Relaxed structures from a DFT study of CICO adsorbed on Ru(0001)

They can include metastable forms and reference structures, such as a clean host or a free molecule. Learned potentials proposed many of the starting structures, and made any amorphous part.

A slab (C2IORu64), relaxed in rev-vdW-DF2 with the first 32 atoms held:
68
Lattice="10.8425 0 0 -5.4212 9.3898 0 0 0 25" pbc="T T F"
Ru 0 1.565 6
Ru 2.711 1.565 6
Ru 5.421 1.565 6
Ru 8.132 1.565 6
Ru -1.355 3.912 6
Ru 1.355 3.912 6
Ru 4.066 3.912 6
Ru 6.777 3.912 6
Ru -2.711 6.26 6
Ru 0 6.26 6
Ru 2.711 6.26 6
Ru 5.421 6.26 6
Ru -4.066 8.607 6
Ru -1.355 8.607 6
Ru 1.355 8.607 6
Ru 4.066 8.607 6
Ru 1.355 0.783 8.138
Ru 4.066 0.783 8.138
Ru 6.777 0.783 8.138
Ru 9.487 0.783 8.138
Ru 0 3.13 8.138
Ru 2.711 3.13 8.138
Ru 5.421 3.13 8.138
Ru 8.132 3.13 8.138
Ru -1.355 5.477 8.138
Ru 1.355 5.477 8.138
Ru 4.066 5.477 8.138
Ru 6.777 5.477 8.138
Ru -2.711 7.825 8.138
Ru 0 7.825 8.138
Ru 2.711 7.825 8.138
Ru 5.421 7.825 8.138
Ru 0.005 1.561 10.246
Ru -1.363 3.91 10.239
Ru 4.074 3.912 10.248
Ru -4.068 8.591 10.243
Ru 2.711 1.577 10.282
Ru 5.427 1.559 10.273
Ru 8.148 1.555 10.281
Ru 1.375 3.897 10.287
Ru 6.785 3.901 10.271
Ru -2.701 6.256 10.269
Ru 0.001 6.254 10.268
Ru 2.716 6.257 10.274
Ru 5.421 6.261 10.271
Ru -1.353 8.6 10.267
Ru 1.362 8.602 10.267
Ru 4.072 8.613 10.279
Ru 4.094 0.729 12.328
Ru 6.77 0.766 12.322
Ru 5.444 3.102 12.338
Ru 8.122 3.137 12.314
Ru -1.347 5.444 12.321
Ru 1.33 5.531 12.33
Ru 4.059 5.508 12.344
Ru 6.821 5.5 12.321
Ru -2.729 7.842 12.318
Ru 0.006 7.827 12.324
Ru 2.698 7.822 12.325
Ru 5.424 7.8 12.316
Ru 1.398 0.713 12.377
Ru 9.46 0.766 12.414
Ru -0.024 3.206 12.375
Ru 2.675 3.1 12.555
C 1.273 2.317 13.778
C 0.148 1.584 14.018
O 10.046 1.058 14.635
I 4.345 4.061 14.586

A slab (C2IORu64), relaxed in rev-vdW-DF2 with the first 32 atoms held:
68
Lattice="10.8425 0 0 -5.4212 9.3898 0 0 0 25" pbc="T T F"
Ru 0 1.565 6
Ru 2.711 1.565 6
Ru 5.421 1.565 6
Ru 8.132 1.565 6
Ru -1.355 3.912 6
Ru 1.355 3.912 6
Ru 4.066 3.912 6
Ru 6.777 3.912 6
Ru -2.711 6.26 6
Ru 0 6.26 6
Ru 2.711 6.26 6
Ru 5.421 6.26 6
Ru -4.066 8.607 6
Ru -1.355 8.607 6
Ru 1.355 8.607 6
Ru 4.066 8.607 6
Ru 1.355 0.783 8.138
Ru 4.066 0.783 8.138
Ru 6.777 0.783 8.138
Ru 9.487 0.783 8.138
Ru 0 3.13 8.138
Ru 2.711 3.13 8.138
Ru 5.421 3.13 8.138
Ru 8.132 3.13 8.138
Ru -1.355 5.477 8.138
Ru 1.355 5.477 8.138
Ru 4.066 5.477 8.138
Ru 6.777 5.477 8.138
Ru -2.711 7.825 8.138
Ru 0 7.825 8.138
Ru 2.711 7.825 8.138
Ru 5.421 7.825 8.138
Ru 0.006 1.567 10.259
Ru 2.719 1.564 10.285
Ru 5.428 1.558 10.272
Ru 8.136 1.563 10.282
Ru -1.347 3.906 10.269
Ru 1.363 3.906 10.268
Ru 4.07 3.91 10.271
Ru 6.787 3.91 10.272
Ru -2.706 6.257 10.268
Ru 0.007 6.256 10.269
Ru 2.72 6.256 10.268
Ru 5.427 6.253 10.285
Ru -4.054 8.601 10.258
Ru -1.351 8.604 10.268
Ru 1.365 8.603 10.269
Ru 4.067 8.601 10.259
Ru 1.354 0.777 12.336
Ru 4.081 0.78 12.332
Ru 6.769 0.78 12.333
Ru 9.495 0.777 12.339
Ru 2.72 3.138 12.334
Ru 5.425 3.128 12.334
Ru 8.131 3.138 12.333
Ru 0.005 3.164 12.329
Ru -1.352 5.477 12.333
Ru 1.355 5.478 12.333
Ru 4.064 5.466 12.333
Ru 6.786 5.466 12.332
Ru -2.679 7.807 12.327
Ru 0.002 7.822 12.333
Ru 2.683 7.803 12.329
Ru 5.425 7.829 12.336
O 10.832 0 13.994
C 5.388 9.386 15.273
C 5.366 9.379 16.493
I 5.328 9.369 18.471

A slab (C2IORu64), relaxed in rev-vdW-DF2 with the first 32 atoms held:
68
Lattice="10.8425 0 0 -5.4212 9.3898 0 0 0 25" pbc="T T F"
Ru 0 1.565 6
Ru 2.711 1.565 6
Ru 5.421 1.565 6
Ru 8.132 1.565 6
Ru -1.355 3.912 6
Ru 1.355 3.912 6
Ru 4.066 3.912 6
Ru 6.777 3.912 6
Ru -2.711 6.26 6
Ru 0 6.26 6
Ru 2.711 6.26 6
Ru 5.421 6.26 6
Ru -4.066 8.607 6
Ru -1.355 8.607 6
Ru 1.355 8.607 6
Ru 4.066 8.607 6
Ru 1.355 0.783 8.138
Ru 4.066 0.783 8.138
Ru 6.777 0.783 8.138
Ru 9.487 0.783 8.138
Ru 0 3.13 8.138
Ru 2.711 3.13 8.138
Ru 5.421 3.13 8.138
Ru 8.132 3.13 8.138
Ru -1.355 5.477 8.138
Ru 1.355 5.477 8.138
Ru 4.066 5.477 8.138
Ru 6.777 5.477 8.138
Ru -2.711 7.825 8.138
Ru 0 7.825 8.138
Ru 2.711 7.825 8.138
Ru 5.421 7.825 8.138
Ru 6.783 3.909 10.24
Ru 0.009 1.56 10.27
Ru 2.715 1.559 10.269
Ru 5.421 1.563 10.277
Ru 8.144 1.563 10.276
Ru -1.348 3.903 10.276
Ru 1.363 3.909 10.271
Ru 4.071 3.901 10.277
Ru -2.709 6.261 10.277
Ru 0.007 6.255 10.268
Ru 2.716 6.257 10.269
Ru 5.434 6.261 10.277
Ru -4.059 8.606 10.269
Ru -1.349 8.604 10.272
Ru 1.363 8.603 10.268
Ru 4.073 8.603 10.271
Ru 6.779 0.742 12.322
Ru 1.356 0.782 12.339
Ru 4.062 0.774 12.333
Ru 9.497 0.773 12.331
Ru 0.013 3.126 12.331
Ru 2.703 3.125 12.332
Ru 5.427 3.129 12.345
Ru 8.132 3.13 12.346
Ru -1.319 5.495 12.322
Ru 1.358 5.473 12.332
Ru 4.04 5.493 12.322
Ru 6.78 5.473 12.345
Ru -2.705 7.833 12.333
Ru 0.003 7.823 12.331
Ru 2.716 7.825 12.332
Ru 5.422 7.833 12.332
O 6.791 3.903 13.99
C 6.814 3.888 15.271
C 6.835 3.873 16.49
I 6.873 3.845 18.469
